Relaxed point defects in HoPSe4 (P-1)

Each is one defect in a periodic cell, named by the atoms that it adds and removes. Nearby atoms may have rearranged, and its site needn't be the most stable one. Unless it was free, the lattice is the bulk crystal's, which may come from another functional.

One Se vacancy (Ho8P8Se31, charge +2), loosely relaxed in r2SCAN+rVV10:
47
Lattice="6.0917 -6.4163 6.9352 -5.4528 7.2188 7.2686 -7.1829 -6.3567 7.0482" pbc="T T T"
Se -0.466 -0.177 1.965
Se -2.986 -1.342 4.309
Se 0.343 -2.581 5.038
P -4.73 -1.294 5.609
Se 3.686 -5.073 6.322
Se -2.893 -4.683 6.314
Se -2.075 1.899 6.284
Ho -1.508 -0.929 6.668
Ho -5.607 -5.008 7.433
Ho 1.015 -4.513 7.357
Ho -4.711 1.747 7.607
Se -4.066 -1.213 7.752
P 4.351 -4.844 8.446
P -1.289 2.141 8.361
P -2.28 -4.557 8.462
Se -0.871 -6.254 8.78
Se -0.888 -2.82 8.767
Se -7.408 -3.186 8.857
Se -6.502 3.595 8.916
Se -6.733 0.219 9.158
Se 2.609 -4.521 9.722
Se -4.013 -4.497 9.755
Se -2.905 1.935 9.794
Se -3.515 -7.576 11.417
Se -2.478 -1.284 11.537
Se -9.158 -1.066 11.491
Se -0.093 -9.37 12.273
Se 0.042 -5.951 12.267
Se -5.827 -2.388 12.428
Se -5.266 1.038 12.397
Se 0.948 -2.601 12.46
P -5.046 -7.956 12.803
P -10.885 -0.867 12.778
P -4.205 -0.895 12.765
Se -2.808 -4.758 13.724
Ho -7.547 -0.363 13.707
Ho -1.808 -7.554 13.836
Ho -0.882 -0.772 13.798
Se -4.639 -8.231 14.906
Se -3.626 -0.962 14.938
Se -10.216 -0.622 14.891
Ho -5.035 -3.53 14.975
Se -6.83 -5.777 15.409
P -1.943 -4.428 15.774
Se -7.385 -2.324 15.95
Se -3.51 -4.045 17.229
Se -6.147 -5.564 19.305

One Se vacancy (Ho8P8Se31, charge +1, atomic moments summing to 0.6 μB), relaxed in r2SCAN+rVV10:
47
Lattice="6.0917 -6.4163 6.9352 -5.4528 7.2188 7.2686 -7.1829 -6.3567 7.0482" pbc="T T T"
Se -0.453 -0.183 1.972
Se -2.988 -1.429 4.325
Se 0.344 -2.619 5.084
P -4.716 -1.302 5.624
Se 3.696 -5.067 6.337
Se -2.919 -4.702 6.318
Se -2.042 1.888 6.29
Ho -1.443 -0.965 6.634
Ho 1.062 -4.407 7.343
Ho -5.626 -5 7.455
Ho -4.704 1.726 7.591
Se -4.02 -1.193 7.751
P -1.289 2.143 8.378
P 4.329 -4.859 8.476
P -2.277 -4.557 8.455
Se -0.836 -6.225 8.759
Se -0.901 -2.81 8.782
Se -7.44 -3.185 8.868
Se -6.499 3.579 8.907
Se -6.75 0.204 9.116
Se 2.586 -4.612 9.739
Se -4.019 -4.467 9.732
Se -2.94 2 9.782
Se -3.489 -7.721 11.407
Se -2.474 -1.26 11.545
Se -9.13 -1.074 11.522
Se -0.082 -9.378 12.304
Se 0.043 -5.97 12.281
Se -5.817 -2.38 12.421
Se -5.259 1.045 12.407
Se 0.964 -2.606 12.471
P -5.182 -7.595 12.744
P -10.865 -0.875 12.796
P -4.201 -0.882 12.784
Se -2.803 -4.74 13.676
Ho -7.528 -0.35 13.731
Ho -1.901 -7.599 13.788
Ho -0.883 -0.773 13.816
Se -4.608 -8.148 14.83
Ho -5.059 -3.592 14.945
Se -3.63 -1.021 14.948
Se -10.206 -0.62 14.908
Se -6.865 -5.794 15.505
P -1.944 -4.44 15.732
Se -7.366 -2.321 15.936
Se -3.525 -4.088 17.182
Se -6.137 -5.578 19.334

One Ho vacancy (Ho7P8Se32, charge -3), relaxed in r2SCAN+rVV10:
47
Lattice="6.0917 -6.4163 6.9352 -5.4528 7.2188 7.2686 -7.1829 -6.3567 7.0482" pbc="T T T"
Se -0.648 -0.088 1.961
Se -2.867 -1.287 4.358
Se 0.525 -2.919 5.281
P -4.608 -1.195 5.665
Se 3.65 -4.888 6.243
Se -2.747 -4.906 6.32
Se -1.986 1.927 6.476
Ho -1.268 -1.051 6.65
Ho 0.91 -4.973 7.378
Ho -4.669 1.996 7.564
Se -3.898 -0.992 7.79
P 4.334 -4.699 8.377
P -2.37 -4.688 8.495
P -1.389 2.066 8.628
Se -0.809 -3.066 8.735
Se -7.583 -2.96 8.821
Se -6.586 3.762 8.84
Se -1.015 -6.467 8.914
Se -0.121 0.282 8.988
Se -6.713 0.397 8.984
Se 2.521 -4.445 9.595
Se -4.056 -4.478 9.713
Se -3.113 2.173 9.937
Se -3.395 -7.889 11.351
Se -2.472 -1.24 11.533
Se -9.144 -0.986 11.559
Se -6.397 -5.898 12.247
Se 0.08 -9.226 12.308
Se 0.206 -5.811 12.292
Se 0.938 -2.466 12.369
Se -5.488 0.797 12.352
P -5.129 -7.677 12.622
Se -5.757 -2.527 12.594
P -4.19 -0.95 12.81
P -10.867 -0.778 12.881
Se -2.67 -4.521 13.409
Ho -1.777 -7.487 13.651
Ho -0.833 -0.498 13.755
Ho -7.605 -0.566 13.883
Ho -5.292 -4.589 14.598
Se -4.497 -7.526 14.745
Se -3.548 -0.687 14.911
Se -10.217 -1.021 14.979
P -1.971 -4.304 15.513
Se -7.082 -2.679 15.982
Se -3.665 -4.082 16.845
Se -5.976 -5.404 19.504

One Ho vacancy (Ho7P8Se32, charge -2, atomic moments summing to 0.7 μB), loosely relaxed in r2SCAN+rVV10:
47
Lattice="6.0917 -6.4163 6.9352 -5.4528 7.2188 7.2686 -7.1829 -6.3567 7.0482" pbc="T T T"
Se -0.556 0.006 1.873
Se -2.806 -1.387 4.401
Se 0.586 -2.948 5.348
P -4.535 -1.162 5.71
Se 3.603 -4.866 6.229
Se -2.877 -5.039 6.305
Se -1.866 1.916 6.48
Ho -1.216 -1.063 6.688
Ho 0.87 -5.029 7.417
Ho -4.583 2.172 7.493
Se -3.85 -0.921 7.825
P 4.29 -4.671 8.343
P -2.453 -4.768 8.457
Se -0.905 -3.139 8.729
P -1.347 2.032 8.661
Se -7.553 -2.966 8.792
Se -6.563 3.864 8.795
Se -1.1 -6.515 8.948
Se -0.08 0.248 9.048
Se -6.641 0.505 8.954
Se 2.539 -4.464 9.622
Se -4.165 -4.545 9.663
Se -3.095 2.181 9.936
Se -3.353 -7.875 11.368
Se -2.556 -1.203 11.486
Se -9.165 -0.972 11.523
Se 0.333 -5.771 12.233
Se 0.81 -2.417 12.185
Se -6.347 -5.939 12.284
Se 0.13 -9.197 12.423
Se -5.637 0.783 12.413
Se -5.79 -2.553 12.618
P -5.066 -7.701 12.677
P -4.257 -0.933 12.796
P -10.935 -0.829 12.788
Se -2.642 -4.452 13.405
Ho -1.71 -7.356 13.619
Ho -0.886 -0.486 13.681
Ho -7.67 -0.679 13.924
Ho -5.266 -4.586 14.63
Se -4.403 -7.498 14.793
Se -10.399 -1.297 14.907
Se -3.573 -0.684 14.898
P -1.945 -4.224 15.511
Se -7.061 -2.705 16.058
Se -3.627 -4.018 16.859
Se -5.934 -5.365 19.609

One P vacancy (Ho8P7Se32, charge -5), relaxed in r2SCAN+rVV10:
47
Lattice="6.0917 -6.4163 6.9352 -5.4528 7.2188 7.2686 -7.1829 -6.3567 7.0482" pbc="T T T"
Se -0.612 -0.155 1.841
Se -2.727 -1.359 4.438
Se 0.73 -2.929 5.425
P -4.427 -1.225 5.773
Se 3.527 -5.267 6.17
Se -3.194 -4.644 6.375
Se -2.094 1.905 6.505
Ho -1.071 -0.975 6.694
Ho 0.907 -5.449 7.292
Ho -5.687 -4.986 7.566
Ho -4.708 1.843 7.752
Se -3.764 -1.058 7.906
P 4.185 -4.845 8.278
P -2.428 -4.606 8.425
Se -0.756 -3.159 8.598
Se -7.595 -3.124 8.597
P -1.333 2.152 8.58
Se 0.12 0.487 8.843
Se -1.241 -6.437 8.886
Se -6.732 0.231 9.066
Se -6.579 3.666 9.108
Se 2.492 -4.475 9.556
Se -4.081 -4.324 9.819
Se -3.042 2.32 9.924
Se -2.398 -0.974 11.262
Se -3.298 -7.896 11.391
Se -9.223 -1.165 11.667
Se -6.093 -2.627 12.22
Se 0.388 -5.869 12.27
Se -6.157 -5.814 12.28
Se -5.827 1.28 12.302
Se 0.121 -9.22 12.391
P -5.012 -7.648 12.737
Se 0.896 -2.506 12.715
P -10.885 -0.802 12.999
Se -2.424 -4.308 13.51
Ho -1.728 -7.349 13.605
Ho -1.511 -0.894 13.649
Ho -7.203 -0.625 13.619
Ho -5.188 -3.957 14.349
Se -4.315 -7.365 14.817
Se -4.023 -0.983 14.994
Se -10.091 -0.539 15.045
P -1.924 -4.37 15.718
Se -7.091 -2.526 15.939
Se -3.701 -4.284 16.903
Se -6.079 -5.498 19.446

One interstitial Se atom (Ho8P8Se33, charge -2), relaxed in r2SCAN+rVV10:
49
Lattice="6.0917 -6.4163 6.9352 -5.4528 7.2188 7.2686 -7.1829 -6.3567 7.0482" pbc="T T T"
Se -0.38 -0.017 1.883
Se -2.519 -1.243 4.407
Se 0.648 -2.818 5.453
Se -2.866 -4.918 6.302
Se 3.629 -4.981 6.35
Se -1.923 2.117 6.543
Ho -1.194 -0.875 6.763
Se -5.054 -2.083 6.856
Ho -5.626 -4.851 7.364
Ho 1.03 -4.966 7.511
Ho -4.605 1.839 7.627
Se -3.539 -0.693 8.257
P 4.34 -4.705 8.447
P -2.291 -4.654 8.451
P -1.315 2.227 8.684
Se -0.774 -3.062 8.753
Se -1.035 -6.438 8.914
Se -7.471 -3.024 8.877
Se -6.449 3.756 8.982
Se -6.71 0.378 9.051
Se -0.05 0.441 9.092
Se -4.011 -4.389 9.712
Se 2.623 -4.48 9.759
Se -3.028 2.483 9.971
Se -3.403 -7.693 11.365
Se -9.079 -1.107 11.544
P 1.374 -7.744 11.581
Se -2.396 -1.008 11.574
Se 0.312 -5.76 12.164
Se -0.789 -9.701 12.299
Se -6.349 -5.77 12.361
Se -5.436 0.916 12.424
Se 0.96 -2.574 12.468
Se -5.611 -2.453 12.534
P -5.049 -7.543 12.724
P -10.804 -0.911 12.856
P -4.127 -0.832 12.851
Se -2.551 -4.336 13.516
Ho -1.626 -7.392 13.613
Ho -7.512 -0.598 13.826
Ho -0.811 -0.633 13.845
Ho -5.181 -4.46 14.665
Se -4.349 -7.373 14.831
Se -10.176 -0.698 14.983
Se -3.534 -0.717 14.993
P -1.882 -4.249 15.63
Se -6.965 -2.54 15.948
Se -3.577 -4.045 16.974
Se -5.925 -5.537 19.359

One interstitial Se atom (Ho8P8Se33, charge -1, atomic moments summing to 0.6 μB), loosely relaxed in r2SCAN+rVV10:
49
Lattice="6.0917 -6.4163 6.9352 -5.4528 7.2188 7.2686 -7.1829 -6.3567 7.0482" pbc="T T T"
Se -0.37 -0.033 1.903
Se -2.656 -1.477 4.428
Se 0.63 -2.817 5.417
Se -2.874 -4.896 6.29
Se 3.712 -4.916 6.326
Se -1.999 2.054 6.493
Ho -1.214 -0.892 6.731
Se -4.958 -1.997 7.182
Ho -5.603 -4.859 7.376
Ho 1.059 -4.936 7.461
Ho -4.655 1.908 7.675
P -2.277 -4.676 8.438
Se -3.506 -0.61 8.431
P 4.345 -4.737 8.451
P -1.341 2.224 8.62
Se -0.782 -3.058 8.733
Se -7.467 -3.047 8.829
Se -0.981 -6.438 8.858
Se -0.07 0.447 9.045
Se -6.503 3.78 8.992
Se -6.75 0.403 9.078
Se -3.989 -4.48 9.73
Se 2.627 -4.556 9.76
Se -3.022 2.517 9.952
Se -3.371 -7.756 11.412
Se -9.105 -1.099 11.505
Se -2.362 -1.051 11.594
P 1.304 -7.817 11.921
Se -0.508 -9.537 12.109
Se 0.308 -5.797 12.204
Se -6.365 -5.787 12.327
Se -5.391 0.935 12.375
Se 0.946 -2.552 12.473
Se -5.6 -2.436 12.497
P -5.06 -7.555 12.721
P -10.804 -0.892 12.843
P -4.112 -0.825 12.835
Se -2.551 -4.372 13.498
Ho -1.655 -7.382 13.666
Ho -7.498 -0.559 13.757
Ho -0.804 -0.615 13.844
Ho -5.198 -4.462 14.621
Se -4.387 -7.391 14.837
Se -10.155 -0.674 14.957
Se -3.52 -0.668 14.975
P -1.923 -4.237 15.624
Se -7.008 -2.535 15.853
Se -3.633 -4.025 16.941
Se -5.955 -5.532 19.349

One interstitial Ho atom (Ho9P8Se32, charge +3), loosely relaxed in r2SCAN+rVV10:
49
Lattice="6.0917 -6.4163 6.9352 -5.4528 7.2188 7.2686 -7.1829 -6.3567 7.0482" pbc="T T T"
Se -0.439 -0.038 1.96
Se -2.845 -1.577 4.398
Se 0.569 -2.916 5.181
P -4.588 -1.26 5.627
Se -3.023 -4.913 6.319
Se 3.806 -4.752 6.352
Se -1.95 2.053 6.436
Ho -1.136 -0.942 6.535
Ho 1.078 -4.805 7.404
Ho -4.657 2.044 7.446
Ho -5.668 -4.952 7.464
Se -3.782 -0.916 7.746
P -2.278 -4.602 8.382
P 4.328 -4.723 8.517
Se -0.812 -2.979 8.638
P -1.422 2.108 8.616
Se -1.003 -6.357 8.825
Se -7.467 -2.914 8.836
Se -6.632 0.407 8.818
Se -6.561 3.782 8.875
Se -0.253 0.264 9.031
Se 2.612 -4.539 9.796
Se -4.03 -4.41 9.768
Se -3.184 2.267 9.866
Ho -5.131 -1.629 10.158
Se -3.387 -7.852 11.236
Se -9.15 -0.983 11.509
Se -2.613 -1.196 11.609
Se 0.27 -5.904 12.139
Se -6.269 -5.827 12.269
Se 0.827 -2.436 12.269
Se -5.567 0.732 12.289
Se 0.015 -9.292 12.39
P -5.089 -7.691 12.556
P -10.917 -0.816 12.745
Se -5.73 -2.553 12.841
P -4.24 -0.862 13.058
Ho -1.869 -7.406 13.544
Se -2.685 -4.517 13.497
Ho -0.839 -0.53 13.794
Ho -7.723 -0.631 13.942
Se -4.518 -7.66 14.728
Ho -5.296 -4.732 14.787
Se -10.402 -0.789 14.93
Se -3.517 -0.517 15.088
P -1.999 -4.219 15.585
Se -7.096 -2.674 16.046
Se -3.623 -4.05 16.962
Se -6.065 -5.419 19.328

One interstitial Ho atom (Ho9P8Se32, charge +2, atomic moments summing to 0.7 μB), loosely relaxed in r2SCAN+rVV10:
49
Lattice="6.0917 -6.4163 6.9352 -5.4528 7.2188 7.2686 -7.1829 -6.3567 7.0482" pbc="T T T"
Se -0.474 -0.084 1.94
Se -2.818 -1.533 4.394
Se 0.582 -2.916 5.216
P -4.569 -1.269 5.629
Se -2.986 -4.873 6.325
Se 3.743 -4.802 6.35
Se -2.003 2.03 6.433
Ho -1.126 -0.956 6.558
Ho 1.068 -4.86 7.407
Ho -5.656 -4.96 7.483
Ho -4.711 1.995 7.498
Se -3.754 -0.939 7.752
P -2.267 -4.606 8.405
P 4.26 -4.755 8.54
P -1.439 2.114 8.594
Se -0.79 -2.993 8.67
Se -7.249 -2.907 8.732
Se -1.019 -6.381 8.842
Se -6.783 0.396 8.87
Se -6.552 3.83 8.873
Se -0.243 0.288 9.026
Se 2.499 -4.613 9.799
Se -4.001 -4.431 9.79
Se -3.182 2.28 9.871
Ho -5.171 -1.622 10.098
Se -3.376 -7.873 11.273
Se -9.159 -0.964 11.491
Se -2.604 -1.198 11.568
Se 0.26 -5.909 12.185
Se 0.048 -9.3 12.34
Se -6.265 -5.844 12.265
Se 0.846 -2.441 12.33
Se -5.546 0.747 12.276
P -5.07 -7.695 12.595
Se -5.747 -2.549 12.785
P -10.902 -0.811 12.771
P -4.232 -0.879 13.008
Se -2.682 -4.477 13.487
Ho -1.82 -7.428 13.588
Ho -0.866 -0.503 13.793
Ho -7.696 -0.596 13.904
Se -4.49 -7.636 14.764
Ho -5.284 -4.708 14.761
Se -10.338 -0.746 14.94
Se -3.538 -0.554 15.054
P -2.014 -4.153 15.585
Se -7.108 -2.663 15.993
Se -3.663 -3.954 16.942
Se -6.06 -5.422 19.338

One interstitial P atom (Ho8P9Se32, charge +5), loosely relaxed in r2SCAN+rVV10:
49
Lattice="6.0917 -6.4163 6.9352 -5.4528 7.2188 7.2686 -7.1829 -6.3567 7.0482" pbc="T T T"
Se -0.37 -0.347 1.893
Se -2.973 -1.006 3.978
Se 0.661 -3.093 5.19
P -4.662 -0.963 5.543
Se -2.193 1.851 6.444
Se 3.708 -4.963 6.468
Ho -0.937 -1.13 6.628
Se -2.975 -4.022 6.722
Ho 1.024 -5.252 7.267
Ho -5.812 -5.051 7.43
Se -3.578 -0.683 7.682
Ho -4.866 2.136 7.735
P -4.353 -2.874 8.25
P 4.427 -5.01 8.558
P -1.481 2.104 8.558
P -1.839 -4.53 8.686
Se -1.128 -6.543 8.814
Se -0.172 -3.126 8.847
Se -7.572 -3.211 8.99
Se -6.728 0.282 8.996
Se -0.289 0.272 8.997
Se -6.839 3.758 9.015
Se -3.13 2.54 9.882
Se 2.648 -5.168 10.058
Se -3.575 -4.014 10.061
Se -3.326 -7.877 11.3
Se -2.611 -0.771 11.342
Se -9.247 -1.161 11.435
Se -6.321 -5.982 12.176
Se -5.659 -2.639 12.21
Se 0.261 -9.22 12.299
Se 0.039 -5.744 12.258
Se -5.769 0.857 12.312
Se 0.884 -2.432 12.504
P -5.069 -7.797 12.586
P -4.356 -0.891 12.618
P -10.886 -0.744 12.782
Se -2.67 -4.566 13.465
Ho -7.542 -0.946 13.634
Ho -1.904 -7.483 13.695
Ho -1.062 -0.71 13.712
Ho -5.309 -4.671 14.571
Se -4.563 -7.667 14.774
Se -3.79 -0.905 14.777
Se -10.082 -0.452 14.86
P -2.056 -4.423 15.613
Se -7.044 -2.733 15.8
Se -3.776 -4.334 16.906
Se -6.155 -5.419 19.303

Se in place of one Ho atom (Ho7P8Se33, charge +1), loosely relaxed in r2SCAN+rVV10:
48
Lattice="6.0917 -6.4163 6.9352 -5.4528 7.2188 7.2686 -7.1829 -6.3567 7.0482" pbc="T T T"
Se -0.333 -0.028 1.823
Se -2.805 -1.678 4.463
Se 0.684 -2.886 5.368
P -4.494 -1.347 5.779
Se -3.101 -5.064 6.199
Se 3.763 -4.822 6.302
Se -2.052 1.98 6.417
Ho -1.199 -0.972 6.63
Se -5.54 -5.238 7.413
Ho 1.066 -4.988 7.445
Ho -4.762 1.866 7.531
Se -3.841 -0.994 7.87
P -2.366 -4.771 8.307
P 4.401 -4.665 8.428
Se -0.923 -3.139 8.628
P -1.451 2.123 8.561
Se -1.098 -6.492 8.832
Se -6.553 3.807 8.921
Se -7.504 -2.961 8.952
Se -0.18 0.348 9.012
Se -6.74 0.415 9.066
Se -4.224 -4.479 9.464
Se 2.668 -4.73 9.742
Se -3.188 2.45 9.813
Se -3.311 -7.725 11.409
Se -2.57 -0.927 11.438
Se -9.223 -1.165 11.452
Se 0.295 -6.049 12.149
Se -6.349 -5.847 12.277
Se 0.798 -2.536 12.358
Se -5.611 0.947 12.404
Se -5.689 -2.491 12.455
Se 0.062 -9.364 12.577
P -5.04 -7.601 12.702
P -10.929 -0.909 12.741
P -4.273 -0.814 12.765
Se -2.57 -4.413 13.477
Ho -7.596 -0.697 13.743
Ho -0.958 -0.615 13.748
Ho -1.776 -7.395 13.757
Ho -5.267 -4.514 14.616
Se -4.46 -7.449 14.852
Se -10.327 -0.727 14.922
Se -3.625 -0.688 14.894
P -1.957 -4.238 15.609
Se -7.128 -2.629 15.892
Se -3.678 -4.059 16.905
Se -6.063 -5.488 19.361

Se in place of one Ho atom (Ho7P8Se33, charge -1), loosely relaxed in r2SCAN+rVV10:
48
Lattice="6.0917 -6.4163 6.9352 -5.4528 7.2188 7.2686 -7.1829 -6.3567 7.0482" pbc="T T T"
Se -0.41 0.187 1.911
Se -2.792 -1.553 4.356
Se 0.63 -2.936 5.365
P -4.564 -1.195 5.583
Se 3.695 -4.772 6.271
Se -3.153 -5.145 6.395
Se -1.894 1.843 6.463
Ho -1.253 -1.062 6.637
Ho 0.997 -4.998 7.466
Ho -4.618 2.145 7.463
Se -5.578 -5.4 7.733
Se -3.925 -1.036 7.723
P 4.374 -4.426 8.37
P -2.424 -4.807 8.484
P -1.362 1.971 8.643
Se -0.947 -3.166 8.675
Se -7.593 -2.667 8.836
Se -6.543 3.923 8.831
Se -1.078 -6.535 8.912
Se -6.594 0.558 8.916
Se -0.075 0.203 9.047
Se 2.644 -4.535 9.7
Se -4.112 -4.436 9.788
Se -3.106 2.163 9.908
Se -3.366 -7.833 11.327
Se -9.216 -1.142 11.497
Se -2.592 -1.029 11.538
Se -0.038 -9.065 12.126
Se 0.467 -5.696 12.13
Se 0.629 -2.335 12.148
Se -6.388 -5.9 12.275
Se -5.698 0.859 12.458
P -5.068 -7.644 12.64
Se -5.749 -2.515 12.606
P -10.926 -0.986 12.808
P -4.305 -0.835 12.848
Se -2.608 -4.354 13.415
Ho -1.698 -7.246 13.555
Ho -0.933 -0.45 13.751
Ho -7.706 -0.778 13.918
Ho -5.251 -4.595 14.624
Se -4.383 -7.446 14.74
Se -10.426 -1.511 14.906
Se -3.597 -0.634 14.954
P -1.916 -4.168 15.525
Se -7.076 -2.757 16.036
Se -3.614 -4.039 16.863
Se -5.84 -5.379 19.684

Se in place of one P atom (Ho8P7Se33, charge +1), relaxed in r2SCAN+rVV10:
48
Lattice="6.0917 -6.4163 6.9352 -5.4528 7.2188 7.2686 -7.1829 -6.3567 7.0482" pbc="T T T"
Se -0.656 -0.17 1.937
Se -2.805 -1.448 4.396
Se 0.685 -2.905 5.251
P -4.459 -1.253 5.78
Se 3.682 -4.894 6.265
Se -2.931 -4.731 6.284
Se -1.938 2.104 6.521
Ho -1.127 -0.956 6.589
Ho 0.991 -4.963 7.325
Ho -5.808 -5.105 7.608
Ho -4.672 1.885 7.605
Se -3.732 -0.954 7.858
P 4.217 -4.774 8.434
P -2.246 -4.628 8.477
Se -0.729 -3.045 8.677
P -1.347 2.096 8.676
Se -1.087 -6.434 8.893
Se -7.535 -3.14 8.895
Se -6.549 3.734 8.891
Se -0.063 0.309 8.969
Se -6.691 0.338 9.093
Se -4.047 -4.318 9.629
Se 2.474 -4.568 9.686
Se -3.087 2.262 9.958
Se -3.271 -7.798 11.371
Se -2.31 -1.442 11.352
Se -9.2 -1.005 11.552
Se -6.267 -5.849 12.227
Se 0.272 -5.977 12.264
Se 0.898 -2.551 12.406
Se -5.862 -2.514 12.387
Se -4.253 -0.746 12.364
Se 0.192 -9.365 12.543
P -5.011 -7.643 12.647
Se -6.524 1.424 12.569
P -10.922 -0.853 12.829
Se -2.571 -4.526 13.479
Ho -1.751 -7.469 13.728
Ho -0.978 -0.691 13.729
Ho -7.669 -0.824 13.932
Ho -5.237 -4.522 14.595
Se -3.734 -0.646 14.703
Se -4.453 -7.52 14.804
Se -10.33 -0.728 14.998
P -1.925 -4.328 15.604
Se -7.009 -2.675 16.07
Se -3.643 -4.039 16.882
Se -6.14 -5.499 19.399

Ho in place of one Se atom (Ho9P8Se31, charge +3), loosely relaxed in r2SCAN+rVV10:
48
Lattice="6.0917 -6.4163 6.9352 -5.4528 7.2188 7.2686 -7.1829 -6.3567 7.0482" pbc="T T T"
Se -0.389 -0.079 2.046
Se -2.97 -1.53 4.314
Se 0.593 -2.756 5.384
P -4.707 -1.249 5.575
Se -2.931 -4.919 6.266
Se -1.898 1.756 6.283
Se 3.817 -4.877 6.403
Ho -1.451 -1.168 6.662
Ho -5.719 -4.941 7.225
Ho 1.047 -5.038 7.421
Ho -4.711 1.836 7.481
Se -4.065 -1.075 7.708
P -2.242 -4.747 8.373
P -1.377 1.977 8.475
P 4.341 -4.712 8.557
Se -0.795 -3.153 8.747
Se -1.109 -6.548 8.898
Se -0.099 0.194 8.859
Se -7.354 -3.113 9.011
Se -6.741 0.359 8.995
Se -6.398 3.761 8.974
Se -4.105 -4.044 9.408
Se -3.111 2.145 9.748
Se 2.583 -4.529 9.771
Ho -5.951 -5.104 11.083
Se -3.845 -7.045 11.365
Se -2.488 -1.19 11.465
Se -9.145 -1.095 11.486
Se 0.173 -5.85 12.097
Se -0.218 -9.216 12.297
Se 0.906 -2.576 12.361
Se -5.506 0.744 12.363
Se -5.755 -2.722 12.686
P -10.89 -0.893 12.744
P -4.159 -0.968 12.785
P -5.413 -7.275 12.964
Ho -1.886 -7.184 13.607
Se -2.625 -4.3 13.628
Ho -7.638 -0.684 13.825
Ho -0.888 -0.739 13.77
Se -3.579 -0.783 14.922
Se -10.314 -0.717 14.897
Se -4.396 -7.437 14.96
Ho -5.133 -4.525 15.04
P -1.869 -4.212 15.734
Se -7.188 -2.702 15.986
Se -3.5 -3.983 17.152
Se -6.138 -5.571 19.255

Ho in place of one Se atom (Ho9P8Se31, charge +5), loosely relaxed in r2SCAN+rVV10:
48
Lattice="6.0917 -6.4163 6.9352 -5.4528 7.2188 7.2686 -7.1829 -6.3567 7.0482" pbc="T T T"
Se -0.171 -0.26 1.743
Se -2.954 -0.93 3.926
Se 0.587 -2.827 5.165
P -4.756 -1.105 5.478
Se -2.919 -4.756 6.342
Se -2.095 1.965 6.43
Se 3.78 -4.773 6.462
Ho -1.256 -0.952 6.601
Ho -5.634 -4.99 7.088
Ho 0.96 -4.953 7.382
Se -3.961 -1.186 7.547
Ho -4.721 1.886 7.599
P 4.608 -4.924 8.514
P -2.351 -4.604 8.543
P -1.493 2.106 8.578
Se -0.764 -3.017 8.703
Se -6.578 3.779 8.833
Se -1.055 -6.421 8.875
Se -7.219 -3.199 8.927
Se -0.281 0.265 8.945
Se -6.77 0.332 9.047
Se -3.174 2.231 9.926
Se 2.827 -5.019 10.072
Ho -3.943 -4.235 11.166
Se -3.4 -7.313 11.257
Se -2.673 -1.498 11.339
Se -9.108 -0.986 11.423
Se 0.027 -9.242 12.013
Se 0.02 -5.799 12.225
Se -6.312 -5.727 12.279
Se 0.969 -2.562 12.313
Se -5.502 0.893 12.315
P -5.136 -7.594 12.643
Se -5.755 -2.567 12.611
P -10.852 -0.849 12.679
P -4.283 -0.892 12.762
Se -2.726 -4.799 13.583
Ho -0.888 -0.703 13.603
Ho -1.805 -7.571 13.73
Ho -7.633 -0.527 13.827
Se -4.525 -7.676 14.792
Se -10.265 -0.678 14.846
Se -3.534 -0.675 14.823
Ho -5.364 -4.586 14.891
P -1.934 -4.276 15.686
Se -7.199 -2.626 15.95
Se -3.611 -3.935 16.983
Se -6.126 -5.524 19.153

Ho in place of one Se atom (Ho9P8Se31, charge +2, atomic moments summing to 0.7 μB), loosely relaxed in r2SCAN+rVV10:
48
Lattice="6.0917 -6.4163 6.9352 -5.4528 7.2188 7.2686 -7.1829 -6.3567 7.0482" pbc="T T T"
Se -0.403 -0.06 2.036
Se -2.993 -1.523 4.33
Se 0.58 -2.752 5.386
P -4.735 -1.252 5.588
Se -2.945 -4.949 6.241
Se -2.022 1.695 6.323
Se 3.858 -4.799 6.394
Ho -1.497 -1.208 6.694
Ho -5.701 -4.928 7.239
Ho 1.072 -5.078 7.394
Ho -4.749 1.825 7.504
Se -4.121 -1.12 7.732
P -2.245 -4.801 8.341
P -1.44 1.96 8.485
P 4.362 -4.661 8.555
Se -0.797 -3.207 8.73
Se -1.096 -6.595 8.866
Se -0.147 0.174 8.853
Se -7.315 -3.092 9.013
Se -6.796 0.387 9.022
Se -6.406 3.773 8.966
Se -4.066 -4.089 9.43
Se 2.602 -4.483 9.763
Se -3.159 2.188 9.769
Ho -5.94 -5.149 11.101
Se -3.813 -7.106 11.393
Se -2.318 -0.947 11.443
Se -9.128 -1.13 11.481
Se 0.156 -5.85 12.102
Se -0.248 -9.212 12.301
Se 0.918 -2.561 12.389
Se -5.502 0.787 12.376
Se -5.918 -2.976 12.7
P -10.854 -0.9 12.757
P -4.037 -0.891 12.773
P -5.407 -7.293 12.972
Ho -1.903 -7.172 13.631
Se -2.64 -4.274 13.599
Ho -7.548 -0.786 13.778
Ho -0.848 -0.663 13.769
Se -10.26 -0.71 14.898
Se -3.465 -0.657 14.949
Se -4.408 -7.437 14.98
Ho -5.192 -4.548 14.968
P -1.9 -4.173 15.706
Se -7.219 -2.74 16.002
Se -3.549 -3.941 17.096
Se -6.052 -5.553 19.239
